Relaxed surfaces of CsLiMg3B8F32 (P-3)

Miller indices refer to the conventional cell with roughly a = 9.7 Å, c = 8.3 Å. A slab's termination, or an adsorbate's site, needn't be the most stable one. Unless it was free, the lattice is the bulk crystal's, which may come from another functional.

A (0001) slab (32 B, 4 Cs, 128 F, 4 Li and 12 Mg atoms), relaxed in r2SCAN with the first 98 atoms held:
180
Lattice="9.5744 0 0 0 16.5833 0 0 0 34.1663" pbc="T T F"
Li 0 0 12.637
Mg 4.787 0 12.637
Mg 2.394 4.146 12.637
Mg 7.181 4.146 12.637
Mg 0 8.292 12.637
Li 4.787 8.292 12.637
Mg 2.394 12.437 12.637
Mg 7.181 12.437 12.637
F 4.307 1.533 13.802
F 9.074 1.534 13.83
F 1.3 2.954 13.769
F 6.093 2.963 13.802
F 3.962 3.795 13.802
F 8.748 3.804 13.804
F 1.906 5.674 13.804
F 6.695 5.688 13.769
F 3.709 7.092 13.83
F 8.495 7.105 13.804
F 1.579 7.941 13.769
F 6.366 7.958 13.83
F 4.287 9.825 13.83
F 9.094 9.825 13.802
F 6.088 11.246 13.769
F 1.306 11.255 13.802
F 3.961 12.096 13.804
F 8.749 12.087 13.802
F 1.908 13.98 13.769
F 6.693 13.966 13.804
F 3.707 15.397 13.804
F 8.496 15.383 13.83
F 1.578 16.25 13.83
F 6.366 16.233 13.769
B 9.565 2.74 14.312
B 4.787 2.764 14.343
B 2.419 6.914 14.312
B 7.165 6.929 14.312
B 4.778 11.032 14.312
B 0 11.056 14.343
B 2.377 15.221 14.312
B 7.206 15.206 14.312
F 0.034 2.769 15.665
F 4.787 2.764 15.674
F 2.372 6.937 15.665
F 7.168 6.877 15.665
F 0 11.056 15.674
F 4.822 11.061 15.665
F 2.381 15.169 15.665
F 7.159 15.228 15.665
Cs 0 0 17.083
Cs 4.787 8.292 17.083
F 2.416 1.355 18.501
F 7.193 1.415 18.501
F 0 5.528 18.492
F 4.753 5.522 18.501
F 7.203 9.647 18.501
F 2.406 9.706 18.501
F 4.787 13.819 18.492
F 9.54 13.814 18.501
B 0 5.528 19.823
B 4.787 13.819 19.823
B 2.369 1.378 19.854
B 7.197 1.362 19.854
B 4.796 5.552 19.854
B 2.41 9.654 19.854
B 7.156 9.669 19.854
B 0.009 13.843 19.854
F 7.996 0.334 20.336
F 1.078 1.2 20.336
F 5.287 6.758 20.336
F 3.209 8.625 20.336
F 5.865 9.492 20.336
F 0.5 15.05 20.336
F 3.208 0.351 20.398
F 5.867 1.187 20.363
F 2.881 2.618 20.363
F 7.666 2.603 20.398
F 0.826 4.496 20.364
F 5.613 4.488 20.363
F 3.487 5.338 20.398
F 8.268 5.328 20.364
F 0.481 6.759 20.364
F 7.996 8.642 20.398
F 1.08 9.478 20.363
F 2.879 10.895 20.398
F 7.669 10.909 20.363
F 0.826 12.779 20.363
F 5.613 12.788 20.364
F 3.481 13.62 20.364
F 8.274 13.629 20.398
F 5.268 15.05 20.364
Li 0 0 21.53
Mg 4.787 0 21.53
Mg 2.394 4.146 21.53
Mg 7.181 4.146 21.53
Mg 0 8.292 21.53
Li 4.787 8.292 21.53
Mg 2.394 12.437 21.53
Mg 7.181 12.437 21.53
Cs 9.572 0.009 8.499
F 2.452 1.345 9.587
F 7.167 1.435 9.587
F 0.016 5.485 9.596
F 4.789 5.453 9.616
F 2.367 9.713 9.622
F 7.214 9.696 9.624
F 9.513 13.811 9.591
F 4.771 13.86 9.59
B 0.002 5.51 10.93
B 4.785 13.836 10.928
B 2.385 1.371 10.952
B 7.184 1.372 10.952
B 4.804 5.526 10.954
B 2.41 9.658 10.959
B 7.157 9.681 10.962
B 9.57 13.848 10.956
F 7.991 0.322 11.388
F 1.075 1.182 11.387
F 0.492 15.08 11.391
F 3.205 0.333 11.492
F 5.863 1.187 11.458
F 2.881 2.595 11.465
F 7.678 2.586 11.497
F 5.608 4.437 11.5
F 0.819 4.467 11.48
F 3.479 5.297 11.488
F 8.266 5.301 11.456
F 0.475 6.733 11.469
F 5.287 6.708 11.471
F 3.205 8.654 11.475
F 8.01 8.653 11.504
F 1.077 9.494 11.505
F 5.888 9.516 11.485
F 2.87 10.928 11.497
F 7.691 10.932 11.494
F 0.821 12.812 11.462
F 5.617 12.815 11.451
F 3.483 13.649 11.474
F 8.269 13.663 11.504
F 5.275 15.074 11.46
F 4.313 1.558 22.698
F 9.075 1.583 22.695
F 1.309 2.995 22.678
F 6.096 2.99 22.711
F 3.968 3.825 22.687
F 8.754 3.855 22.667
F 1.906 5.696 22.701
F 6.684 5.706 22.669
F 8.498 7.104 22.708
F 1.582 7.959 22.675
F 9.086 9.801 22.706
F 1.304 11.226 22.693
F 6.092 11.212 22.662
F 3.966 12.063 22.705
F 8.745 12.06 22.716
F 1.917 13.947 22.67
F 6.67 13.943 22.672
F 3.71 15.381 22.661
F 8.473 15.359 22.681
F 1.582 16.221 22.692
F 6.351 16.222 22.662
F 3.712 7.109 22.779
F 6.371 7.97 22.779
F 4.295 9.795 22.776
B 4.786 2.782 23.236
B 9.558 2.766 23.212
B 2.402 6.921 23.214
B 7.178 6.92 23.214
B 0.002 11.039 23.238
B 4.791 11.027 23.21
B 2.378 15.217 23.207
B 7.205 15.194 23.204
F 2.42 15.162 24.545
F 7.147 15.179 24.543
F 4.771 2.807 24.57
F 9.572 2.839 24.551
F 2.335 6.947 24.579
F 7.194 6.856 24.579
F 0.016 11.015 24.576
F 4.849 11.064 24.575
Cs 4.789 8.282 25.667

A (01-12) slab (24 B, 3 Cs, 96 F, 3 Li and 9 Mg atoms), relaxed in r2SCAN with the first 57 atoms held:
135
Lattice="9.5744 0 0 0 18.8174 0 0 0 30.2297" pbc="T T F"
F 1.08 17.31 12.641
F 5.865 17.335 12.658
F 7.996 16.557 13.005
B 2.41 17.705 13.006
B 7.156 17.719 12.999
F 3.209 16.571 13.068
B 4.787 10.035 13.282
B 9.565 10.029 13.321
F 3.962 11.2 13.271
F 8.748 11.207 13.266
F 1.3 10.474 13.698
F 6.093 10.467 13.665
F 0.481 14.913 13.925
F 5.287 14.926 13.95
F 2.381 5.728 14.091
F 7.159 5.78 14.063
Mg 2.394 12.059 14.133
Mg 7.181 12.059 14.133
F 7.203 18.339 14.202
F 2.406 18.391 14.174
F 4.307 9.206 14.341
F 9.074 9.193 14.315
F 3.487 13.645 14.567
F 8.268 13.652 14.601
B 4.796 14.09 14.945
F 0.826 12.919 14.994
F 5.613 12.912 15
B 0 14.084 14.983
F 1.578 7.548 15.198
B 2.377 6.413 15.26
B 7.206 6.4 15.267
F 6.366 7.562 15.26
F 3.707 6.809 15.624
F 8.496 6.784 15.607
F 7.666 11.235 15.859
F 2.881 11.264 15.883
F 0 2.099 16.027
F 4.822 2.108 16.033
Li 0 8.406 16.092
Mg 4.787 8.406 16.092
Cs 4.787 17.815 16.092
F 0 14.713 16.157
F 4.753 14.704 16.152
F 6.693 5.548 16.301
F 1.908 5.577 16.325
F 1.078 10.028 16.577
F 5.867 10.003 16.56
F 3.208 9.25 16.924
B 2.369 10.412 16.917
B 7.197 10.398 16.924
F 7.996 9.264 16.986
B 0 2.728 17.201
B 4.778 2.722 17.239
F 3.961 3.899 17.184
F 8.749 3.893 17.19
F 1.306 3.159 17.583
F 6.088 3.167 17.617
F 4.902 16.895 8.178
F 0.134 16.833 8.254
Cs 4.777 13.864 8.657
F 5.878 1.902 9.212
F 8.298 18.339 9.24
F 3.528 18.414 9.205
F 1.108 2.034 9.293
B 9.401 17.444 9.409
B 4.572 17.451 9.386
F 5.691 18.145 9.93
F 0.918 18.221 9.899
F 7.203 13.05 10.129
F 2.301 13.11 10.096
Mg 7.091 0.67 10.349
F 3.811 2.031 10.292
F 8.588 1.985 10.303
B 5.174 2.478 10.332
F 4.163 16.486 10.29
Mg 2.338 0.716 10.359
B 0.352 2.466 10.43
F 5.247 3.807 10.357
F 9.058 16.526 10.427
F 0.36 3.803 10.587
F 6.342 14.843 11.226
B 2.374 13.719 11.326
B 7.177 13.726 11.326
F 1.546 14.884 11.318
F 5.814 1.827 11.425
F 0.99 1.768 11.488
F 3.685 14.105 11.599
F 8.489 14.147 11.672
F 2.888 18.539 11.918
F 7.674 18.569 11.943
F 0.033 9.419 12.098
F 4.787 9.421 12.088
Mg 9.572 15.725 12.238
F 1.901 12.861 12.34
Li 4.783 15.725 12.32
F 6.706 12.879 12.353
Cs 0.001 6.36 12.602
F 7.565 18.457 17.248
F 2.409 17.389 17.743
F 0.493 7.534 17.766
F 5.261 7.554 17.796
F 2.444 11.05 18.089
F 7.167 11.104 18.06
F 4.271 1.885 18.209
F 9.082 1.903 18.232
Mg 2.395 4.718 18.154
Mg 7.199 4.715 18.159
F 3.485 6.314 18.537
F 8.262 6.317 18.488
F 6.755 16.862 18.649
B 7.256 18.123 18.558
B 0.015 6.787 18.839
F 0.813 5.576 18.907
F 5.617 5.597 18.93
B 4.794 6.763 18.903
F 6.348 0.255 19.07
B 2.442 17.795 19.069
F 1.579 0.18 19.154
F 3.738 18.241 19.383
F 8.464 18.248 19.37
F 2.81 3.78 19.808
F 7.674 3.784 19.809
Li 4.764 1.011 19.888
Mg 9.557 0.963 19.862
F 1.971 16.885 19.945
F 0.007 7.426 20.004
F 4.807 7.435 20.042
F 1.106 2.415 20.561
F 5.933 2.493 20.566
F 3.289 1.804 20.878
F 8.09 1.767 20.856
B 2.437 2.894 20.903
B 7.207 2.921 20.894
F 2.412 3.562 22.055
F 7.306 3.551 22.063

A (01-12) slab (40 B, 5 Cs, 160 F, 5 Li and 15 Mg atoms), relaxed in r2SCAN with the first 57 atoms held:
225
Lattice="9.5744 0 0 0 18.8174 0 0 0 38.067" pbc="T T F"
F 1.078 10.028 16.577
F 5.867 10.003 16.56
F 3.208 9.25 16.924
B 2.369 10.412 16.917
B 7.197 10.398 16.924
F 7.996 9.264 16.986
B 0 2.728 17.201
B 4.778 2.722 17.239
F 3.961 3.899 17.184
F 8.749 3.893 17.19
F 1.306 3.159 17.583
F 6.088 3.167 17.617
F 5.268 7.605 17.843
F 0.5 7.618 17.869
F 7.168 17.238 18.01
F 2.372 17.29 17.982
Mg 2.394 4.752 18.051
Mg 7.181 4.752 18.051
F 2.416 11.031 18.121
F 7.193 11.084 18.093
F 4.287 1.886 18.234
F 9.094 1.899 18.259
F 3.481 6.345 18.519
F 8.274 6.338 18.486
F 0.826 5.605 18.918
F 5.613 5.612 18.913
B 0.009 6.783 18.863
B 4.787 6.777 18.902
F 6.366 0.24 19.116
F 1.579 0.254 19.179
B 2.419 17.91 19.185
B 7.165 17.924 19.178
F 3.709 18.294 19.526
F 8.495 18.319 19.543
F 2.879 3.928 19.778
F 7.669 3.957 19.802
F 4.787 13.609 19.946
Mg 0 1.099 20.011
Li 4.787 1.099 20.011
Cs 0 10.507 20.011
F 0.034 13.618 19.951
F 4.787 7.406 20.075
F 9.54 7.397 20.07
F 1.906 17.058 20.219
F 6.695 17.087 20.243
F 1.08 2.696 20.478
F 5.865 2.72 20.496
F 7.996 1.943 20.843
B 2.41 3.091 20.843
B 7.156 3.104 20.836
F 3.209 1.957 20.905
B 4.787 14.238 21.119
F 3.962 15.403 21.109
F 8.748 15.41 21.103
B 9.565 14.232 21.158
F 1.3 14.677 21.536
F 6.093 14.669 21.502
F 4.868 16.912 8.144
F 0.067 16.835 8.28
Cs 4.753 13.854 8.698
F 5.874 1.958 9.244
F 3.533 18.452 9.193
F 1.075 2.053 9.318
F 8.313 18.413 9.269
B 4.572 17.48 9.353
B 9.384 17.479 9.429
F 0.942 18.218 9.881
F 5.709 18.17 9.865
F 2.221 13.133 10.123
F 7.234 13.056 10.158
F 3.785 2.073 10.282
F 4.172 16.524 10.271
Mg 2.334 0.733 10.361
Mg 7.073 0.703 10.379
F 8.565 2.034 10.353
B 5.15 2.51 10.36
F 5.229 3.838 10.421
B 0.339 2.484 10.467
F 9.023 16.594 10.472
F 0.375 3.821 10.64
F 6.314 14.845 11.206
B 7.174 13.748 11.344
B 2.322 13.753 11.345
F 1.503 14.926 11.342
F 0.978 1.764 11.51
F 5.762 1.829 11.452
F 3.643 14.136 11.579
F 8.466 14.215 11.706
F 2.917 18.588 11.926
F 0.021 9.478 12.035
F 7.655 18.648 12.003
F 4.732 9.427 12.095
Li 4.759 15.741 12.252
Mg 9.548 15.8 12.272
F 1.871 12.912 12.38
F 6.706 12.908 12.376
F 5.846 17.346 12.52
Cs -0.001 6.399 12.579
F 1.083 17.398 12.63
F 3.184 16.578 13.001
B 2.431 17.74 13.013
B 7.076 17.762 13.014
F 7.956 16.634 13.053
F 3.912 11.22 13.25
F 8.704 11.234 13.217
B 4.751 10.059 13.284
B 9.544 10.072 13.269
F 1.273 10.536 13.628
F 6.064 10.517 13.601
F 5.302 14.91 13.856
F 2.451 5.721 14.049
F 7.071 5.798 14.015
F 0.473 14.964 13.95
F 9.078 9.205 14.232
Mg 2.374 12.084 14.19
Mg 7.161 12.072 14.179
F 2.468 18.408 14.168
F 7.004 18.379 14.196
F 4.311 9.239 14.34
F 3.47 13.689 14.491
F 8.248 13.684 14.549
B 4.783 14.124 14.896
F 5.578 12.933 14.969
F 0.795 12.952 14.988
B 9.538 14.11 15.005
F 1.567 7.519 15.125
B 2.407 6.409 15.24
B 7.157 6.415 15.241
F 6.335 7.584 15.23
F 8.472 6.799 15.499
F 3.715 6.843 15.59
F 7.67 11.226 15.833
F 2.884 11.26 15.861
F 0.001 2.118 16.004
F 4.82 2.121 16.014
F 4.738 14.778 16.061
Li 0.002 8.412 16.239
Mg 4.789 8.416 16.166
F 9.503 14.725 16.168
F 1.932 5.568 16.269
F 6.689 5.566 16.262
Cs 4.783 17.91 16.553
F 2.476 9.948 21.615
F 7.052 10.024 21.571
F 0.494 0.274 21.707
F 5.289 0.266 21.691
F 7.214 3.735 22.012
F 2.395 3.785 21.993
F 4.3 13.405 22.146
F 9.066 13.39 22.123
Mg 2.404 16.22 22.071
Mg 7.194 16.226 22.069
F 3.479 17.845 22.346
F 8.274 17.858 22.413
B 4.794 18.29 22.727
B 2.427 10.57 22.844
B 7.166 10.559 22.838
F 1.58 11.672 22.787
F 0.824 17.126 22.83
F 5.6 17.11 22.808
B 0.003 18.288 22.807
F 6.347 11.73 22.92
F 8.483 10.909 23.097
F 3.735 10.994 23.225
F 0.053 6.258 23.316
F 4.721 6.031 23.642
F 2.938 15.412 23.732
F 7.698 15.403 23.727
F 6.696 9.647 23.81
F 1.977 9.663 23.829
F 0.012 0.146 23.943
F 4.748 0.12 23.904
Mg 4.808 12.536 23.907
Li 0.013 12.561 23.951
F 5.874 14.139 24.307
F 1.111 14.157 24.303
B 0.028 6.826 24.534
F 8.756 7.977 24.547
Cs 4.162 3.035 24.564
F 3.96 7.902 24.724
F 3.212 13.343 24.701
F 7.98 13.348 24.717
B 4.792 6.732 24.807
B 2.373 14.509 24.756
B 7.205 14.49 24.768
F 1.33 7.258 24.926
F 6.115 7.213 25.03
F 6.798 4.315 25.276
F 9.136 5.952 25.538
F 0.555 11.619 25.478
Mg 2.406 8.782 25.608
Mg 7.226 8.757 25.578
F 5.341 11.65 25.553
F 4.382 5.966 25.893
F 2.411 15.096 25.946
F 7.164 15.112 25.94
F 3.522 10.364 26.036
F 8.276 10.367 25.965
F 6.658 2.203 26.109
F 1.564 4.159 26.15
B 6.957 3.511 26.395
F 0.797 9.553 26.411
F 5.631 9.561 26.439
B 0.009 10.764 26.44
B 4.815 10.725 26.528
F 8.332 3.603 26.837
F 2.071 2.054 26.922
Mg 0.038 5.02 27.242
F 7.816 7.897 27.217
B 2.09 3.363 27.257
F 2.904 8.005 27.313
F 6.137 3.992 27.433
F 3.376 3.809 27.528
F 1.277 6.46 27.732
F 4.779 11.246 27.744
F 9.521 11.283 27.662
Li 4.767 5.317 27.773
F 6.081 6.7 28.109
F 1.187 3.706 28.302
F 8.229 5.912 28.29
B 7.393 7.087 28.355
B 2.372 7.167 28.373
F 3.354 6.248 28.696
F 1.929 7.901 29.393
F 7.572 7.748 29.497

A (10-11) slab (16 B, 2 Cs, 64 F, 2 Li and 6 Mg atoms), relaxed in r2SCAN with the first 50 atoms held:
90
Lattice="9.5744 0 0 4.7872 12.1589 0 0 0 31.6594" pbc="T T F"
F 6.366 1.496 12.348
F 13.055 10.136 12.663
F 8.274 10.167 12.679
F 3.709 0.905 12.982
F 8.495 0.894 12.954
F 5.613 9.569 13.272
F 10.401 9.561 13.277
B 2.419 1.136 13.44
B 7.165 1.146 13.429
F 6.693 12.078 14
F 11.482 12.062 13.966
F 2.372 2.142 14.347
Cs 4.787 4.102 14.322
F 2.406 6.104 14.255
F 7.203 6.063 14.298
Mg 7.181 10.182 14.322
Mg 11.968 10.182 14.322
F 7.168 2.101 14.39
F 7.669 8.286 14.644
F 12.454 8.302 14.679
B 7.156 7.069 15.205
B 11.984 7.058 15.216
F 8.749 10.795 15.373
F 13.535 10.802 15.368
F 5.865 7.3 15.663
F 10.654 7.31 15.691
F 6.088 10.197 15.966
F 10.881 10.228 15.982
F 3.209 6.709 16.297
F 7.996 6.766 16.326
B 4.778 10.448 16.493
B 9.574 10.488 16.497
F 4.287 9.274 17.047
F 9.094 9.252 17.028
F 9.574 3.248 17.305
F 4.753 3.251 17.315
Li 4.787 7.355 17.355
Mg 9.574 7.355 17.355
F 4.822 11.459 17.395
F 9.574 11.461 17.405
F 5.287 5.436 17.662
F 10.055 5.457 17.681
B 9.574 4.222 18.213
B 4.796 4.261 18.216
F 11.153 7.943 18.383
F 6.366 8 18.413
F 3.487 4.512 18.743
F 8.268 4.482 18.727
F 3.709 7.409 19.047
F 8.495 7.399 19.018
F 2.855 0.396 8.089
F 7.833 0.936 8.206
Cs 10.183 10.492 8.615
B 2.6 0.284 9.433
B 7.58 0.984 9.538
F 1.255 0.724 9.72
F 6.219 1.125 9.784
F 7.544 11.132 9.855
F 3.483 1.108 10.166
F 8.358 1.983 10.215
F 12.83 11.942 10.184
F 9.564 8.936 11.23
Mg 9.593 0.735 11.289
F 4.751 8.843 11.271
Li 4.864 0.813 11.432
F 5.294 11.044 11.599
F 10.068 11.111 11.605
B 4.784 9.839 12.17
B 9.576 9.915 12.179
F 1.563 1.436 12.31
F 5.658 3.896 19.29
F 10.446 3.911 19.291
B 7.151 7.679 19.512
B 12.006 7.664 19.526
F 6.665 6.418 20.024
F 11.459 6.427 20.054
F 11.931 8.645 20.424
Mg 2.38 4.594 20.46
Mg 7.154 4.59 20.453
F 7.189 8.611 20.464
F 3.699 3.255 21.271
F 8.479 3.259 21.27
F 8.591 5.43 21.648
F 3.793 5.42 21.69
F 5.77 4.221 21.824
F 10.557 4.216 21.819
B 4.376 4.192 22.143
B 9.161 4.205 22.128
F 4.175 3.938 23.43
F 8.948 3.978 23.418
